Relaxed point defects in Er2ZnS4 (Pnma)

Each is one defect in a periodic cell, named by the atoms that it adds and removes. Nearby atoms may have rearranged, and its site needn't be the most stable one. Unless it was free, the lattice is the bulk crystal's, which may come from another functional.

Cu in place of one Zn atom (CuEr16S32Zn7, charge +1, atomic moments summing to 1.5 μB), loosely relaxed in r2SCAN:
56
Lattice="0 7.7912 -6.2698 0 7.7912 6.2698 13.3718 0 0" pbc="T T T"
S 12.436 5.84 -4.662
S 2.252 7.666 -4.737
S 8.937 7.714 -4.649
S 5.473 9.739 -4.545
Zn 1.225 5.814 -3.691
Er 6.685 7.774 -3.17
Er 3.093 9.736 -3.207
Er 6.707 3.906 -3.116
Er 10.247 5.851 -3.104
Zn 12.133 9.737 -2.594
S 7.889 5.862 -1.714
S 4.438 3.791 -1.62
S 4.442 7.97 -1.597
S 0.927 9.736 -1.621
S 4.436 11.509 -1.6
S 7.622 1.95 -1.52
S 11.127 3.797 -1.537
S 11.099 7.906 -1.527
S 7.52 9.744 -1.46
S 11.103 11.57 -1.531
S 1.227 5.85 -1.417
S 1.228 13.626 -1.416
Zn 5.452 1.946 -0.556
Cu 5.422 9.743 -0.533
Er 9.832 1.949 0.01
Er 13.369 3.902 -0.008
Er 3.547 5.824 -0.014
Er 13.367 7.789 -0.011
Er 13.368 11.686 -0.011
Er 3.548 13.647 -0.013
Er 9.834 9.742 0.066
Zn 7.922 5.824 0.56
Zn 7.921 13.656 0.56
S 12.179 1.947 1.398
S 12.171 9.738 1.411
S 2.249 4.018 1.533
S 5.743 5.851 1.525
S 2.259 7.697 1.511
S 2.256 11.777 1.512
S 5.743 13.627 1.527
S 8.939 3.974 1.62
S 12.437 5.846 1.609
S 8.936 7.673 1.602
S 8.937 11.806 1.603
S 5.527 9.736 1.701
Zn 1.226 5.869 2.579
Er 6.683 3.914 3.097
Er 3.12 9.735 3.1
Er 10.248 5.839 3.166
Er 6.71 7.781 3.155
Zn 12.146 9.737 3.686
S 7.889 5.824 4.555
S 4.443 7.89 4.65
S 11.123 7.888 4.735
S 0.938 9.736 4.661
Er 13.368 7.782 6.262

Cu in place of one Zn atom (CuEr16S32Zn7, charge +3, atomic moments summing to 1.5 μB), relaxed in r2SCAN:
56
Lattice="0 7.7912 -6.2698 0 7.7912 6.2698 13.3718 0 0" pbc="T T T"
S 12.442 5.838 -4.66
S 2.263 7.667 -4.719
S 8.949 7.705 -4.658
S 5.462 9.739 -4.545
Zn 1.23 5.806 -3.693
Er 6.706 7.78 -3.191
Er 3.082 9.735 -3.199
Er 6.702 3.913 -3.119
Er 10.257 5.846 -3.104
Zn 12.12 9.732 -2.588
S 7.88 5.861 -1.719
S 4.429 3.784 -1.629
S 4.48 7.972 -1.559
S 0.919 9.735 -1.627
S 4.469 11.512 -1.566
S 7.603 1.953 -1.527
S 11.126 3.794 -1.533
S 11.088 7.903 -1.516
S 7.524 9.749 -1.478
S 11.091 11.567 -1.523
S 1.235 5.842 -1.418
S 1.236 13.631 -1.418
Zn 5.44 1.949 -0.557
Cu 5.457 9.747 -0.543
Er 9.824 1.949 0.007
Er 13.363 3.895 0.001
Er 3.551 5.804 -0.01
Er 13.369 7.789 -0.014
Er 13.367 11.686 -0.016
Er 3.551 13.668 -0.007
Er 13.363 15.579 0
Er 9.831 9.74 0.075
Zn 7.922 5.824 0.558
Zn 7.922 13.654 0.558
S 12.164 1.947 1.409
S 12.169 9.739 1.411
S 5.746 5.852 1.525
S 2.267 7.691 1.5
S 2.264 11.783 1.5
S 5.747 13.63 1.526
S 2.263 4.017 1.551
S 8.948 3.982 1.612
S 12.443 5.847 1.612
S 8.931 7.673 1.603
S 8.93 11.804 1.605
S 5.483 9.735 1.671
Zn 1.231 5.877 2.577
Er 6.699 3.912 3.075
Er 3.083 9.733 3.102
Er 10.257 5.841 3.165
Er 6.709 7.776 3.153
Zn 12.138 9.733 3.685
S 7.879 5.826 4.551
S 4.438 7.901 4.642
S 11.122 7.886 4.742
S 0.929 9.736 4.664

Cu in place of one Zn atom (CuEr16S32Zn7, atomic moments summing to 0.8 μB), loosely relaxed in r2SCAN:
56
Lattice="0 7.7912 -6.2698 0 7.7912 6.2698 13.3718 0 0" pbc="T T T"
S 2.24 7.677 -4.752
S 12.432 5.848 -4.659
S 8.918 7.711 -4.646
S 5.477 9.742 -4.54
Zn 1.223 5.843 -3.679
Er 3.126 9.707 -3.163
Er 10.231 5.846 -3.111
Er 6.667 7.813 -3.093
Zn 12.135 9.741 -2.587
S 7.885 5.837 -1.732
S 4.437 3.792 -1.609
S 4.388 7.918 -1.58
S 0.927 9.737 -1.609
S 4.477 11.516 -1.604
S 7.62 1.948 -1.532
S 11.128 3.794 -1.537
S 11.109 7.897 -1.534
S 7.619 9.805 -1.505
S 11.125 11.591 -1.536
S 1.199 5.838 -1.401
S 1.226 13.625 -1.403
Zn 5.455 1.945 -0.551
Cu 5.484 9.712 -0.593
Er 9.82 1.946 0.015
Er 0.002 3.888 0.002
Er 3.546 5.841 -0.022
Er 13.365 7.787 0
Er 9.821 9.751 0.032
Er 13.366 11.688 0.004
Er 3.562 13.629 -0.004
Zn 7.919 5.834 0.544
Zn 7.913 13.66 0.552
S 12.163 1.943 1.405
S 12.164 9.738 1.409
S 2.25 3.994 1.547
S 5.749 5.832 1.521
S 2.24 7.685 1.533
S 2.24 11.79 1.538
S 5.75 13.657 1.541
S 8.953 3.994 1.59
S 12.434 5.839 1.611
S 8.932 7.689 1.591
S 8.934 11.803 1.589
S 5.485 9.727 1.699
Zn 1.226 5.841 2.589
Er 6.714 3.898 3.12
Er 6.678 7.799 3.118
Er 3.151 9.73 3.094
Er 6.679 11.673 3.114
Er 10.232 5.845 3.155
Zn 12.148 9.736 3.686
S 7.888 5.854 4.544
S 4.439 7.882 4.671
S 11.122 7.888 4.732
S 0.941 9.734 4.657
Er 13.368 7.79 6.263

Cu in place of one Zn atom (CuEr16S32Zn7, charge +2, atomic moments summing to 2.2 μB), loosely relaxed in r2SCAN:
56
Lattice="0 7.7912 -6.2698 0 7.7912 6.2698 13.3718 0 0" pbc="T T T"
S 12.441 5.839 -4.658
S 2.253 7.674 -4.714
S 8.945 7.703 -4.667
S 5.458 9.738 -4.542
Zn 1.223 5.807 -3.689
Er 6.712 7.775 -3.192
Er 3.079 9.736 -3.19
Er 6.708 3.912 -3.118
Er 10.258 5.847 -3.105
Zn 12.126 9.736 -2.59
S 7.885 5.86 -1.723
S 4.43 3.782 -1.625
S 4.484 7.964 -1.559
S 0.925 9.736 -1.617
S 4.477 11.516 -1.563
S 7.61 1.952 -1.527
S 11.126 3.798 -1.536
S 11.092 7.903 -1.528
S 7.543 9.746 -1.491
S 11.096 11.572 -1.532
S 1.233 5.841 -1.412
S 1.235 13.633 -1.412
Zn 5.447 1.948 -0.557
Cu 5.469 9.743 -0.543
Er 9.838 1.949 0.002
Er 13.35 3.901 0.002
Er 3.539 5.803 -0.006
Er 13.358 7.786 -0.015
Er 13.357 11.69 -0.016
Er 3.539 13.67 -0.003
Er 13.35 15.574 -0.001
Er 9.851 9.741 0.07
Zn 7.922 5.831 0.554
Zn 7.922 13.648 0.554
S 12.171 1.946 1.404
S 12.177 9.739 1.412
S 5.743 5.852 1.523
S 2.258 7.693 1.504
S 2.255 11.781 1.505
S 5.743 13.628 1.524
S 2.255 4.009 1.556
S 8.947 3.984 1.602
S 12.443 5.849 1.615
S 8.927 7.679 1.6
S 8.929 11.799 1.601
S 5.472 9.735 1.681
Zn 1.226 5.876 2.581
Er 6.708 3.914 3.074
Er 3.078 9.735 3.103
Er 10.259 5.841 3.164
Er 6.713 7.775 3.154
Zn 12.14 9.737 3.686
S 7.885 5.825 4.547
S 4.437 7.9 4.646
S 11.122 7.886 4.735
S 0.928 9.736 4.676

Cu in place of one Zn atom (CuEr32S64Zn15, charge -1), relaxed in r2SCAN:
112
Lattice="0 -7.7912 -12.5397 0 7.7912 -12.5397 13.3718 -7.7912 0" pbc="T T T"
Er 0.015 0.001 -25.036
Zn 1.23 -1.935 -22.467
Er 6.682 -3.884 -21.926
Zn 12.148 -5.845 -21.362
S 7.903 -1.962 -20.501
S 4.439 -3.999 -20.386
S 4.426 0.063 -20.382
S 0.932 1.947 -20.38
S 11.122 -7.693 -20.316
S 7.622 -5.842 -20.317
S 11.123 -3.995 -20.318
S 1.194 -1.954 -20.188
Zn 5.463 -5.84 -19.329
Er 13.369 -7.794 -18.779
Er 9.816 -5.842 -18.767
Er 0.001 -3.898 -18.773
Er 13.369 -3.894 -18.78
Er 3.558 -1.925 -18.824
Zn 7.911 -1.949 -18.224
S 12.16 -5.843 -17.373
S 2.25 -3.798 -17.25
S 5.746 -1.966 -17.258
S 12.43 -9.742 -17.166
S 8.937 -7.883 -17.17
S 8.937 -3.799 -17.172
S 2.238 -0.11 -17.247
S 5.49 -5.843 -17.047
Zn 1.227 -1.957 -16.194
Er 3.137 -5.845 -15.674
Er 6.657 0.035 -15.7
Er 3.191 1.947 -15.713
Er 10.229 -9.743 -15.614
Er 6.691 -7.798 -15.633
Er 6.691 -3.887 -15.635
Er 10.228 -1.942 -15.614
Zn 12.153 -5.844 -15.09
S 7.88 -9.764 -14.248
S 7.879 -1.921 -14.247
S 4.441 -7.685 -14.106
S 0.943 -5.845 -14.117
S 4.44 -3.999 -14.11
S 4.442 0.098 -14.114
S 0.954 1.947 -14.135
S 7.627 1.951 -14.059
S 4.44 3.804 -14.12
S 11.134 -11.788 -14.042
S 11.125 -7.688 -14.038
S 7.626 -5.842 -14.03
S 11.126 -3.998 -14.04
S 11.133 0.101 -14.039
S 1.216 -1.955 -13.915
S 1.216 5.85 -13.914
Zn 5.466 1.955 -13.077
Zn 5.462 -5.841 -13.044
Er 3.565 -9.729 -12.514
Er 9.814 -5.842 -12.465
Er 0.015 -3.898 -12.498
Er 3.564 -1.957 -12.516
Er 0.012 0.003 -12.524
Er 9.813 1.949 -12.498
Er 0.012 3.891 -12.524
Zn 7.907 -9.725 -11.965
Zn 7.902 -1.959 -11.964
S 12.16 -13.635 -11.102
S 12.178 -5.843 -11.105
S 5.756 -9.719 -10.974
S 2.25 -7.881 -10.971
S 2.252 -3.809 -10.973
S 5.754 -1.968 -10.972
S 2.249 -0.105 -10.974
S 2.248 3.999 -10.974
S 8.932 -11.584 -10.917
S 12.437 -9.735 -10.908
S 8.92 -7.889 -10.902
S 8.919 -3.796 -10.902
S 12.436 -1.954 -10.908
S 8.931 -0.102 -10.918
S 5.491 -5.843 -10.769
S 5.482 1.949 -10.792
Zn 1.234 -1.966 -9.929
Er 10.231 -9.726 -9.366
Er 10.23 -1.959 -9.367
Er 6.681 -0.009 -9.387
Er 3.138 1.947 -9.4
Er 6.664 -7.76 -9.288
Er 3.201 -5.845 -9.304
Er 6.663 -3.925 -9.286
Zn 12.151 -5.844 -8.824
S 7.903 -1.931 -7.961
S 11.136 -7.693 -7.776
S 7.661 -5.843 -7.767
S 4.424 -3.959 -7.843
S 11.136 -3.994 -7.778
S 4.44 0.107 -7.844
S 0.943 1.947 -7.845
S 1.194 -1.943 -7.649
Cu 5.465 -5.843 -6.927
Er 3.558 -1.971 -6.284
Er 9.802 -5.842 -6.237
Er 0.002 0.002 -6.233
Zn 7.912 -1.939 -5.685
S 12.161 -5.844 -4.834
S 2.238 -3.788 -4.708
S 5.747 -1.926 -4.719
S 2.249 -0.101 -4.709
S 12.43 -9.737 -4.627
S 8.942 -7.897 -4.643
S 5.481 -5.843 -4.586
S 8.943 -3.785 -4.645
Zn 1.225 -1.945 -3.653
Er 6.658 -3.927 -3.163
Zn 12.151 -5.845 -2.555
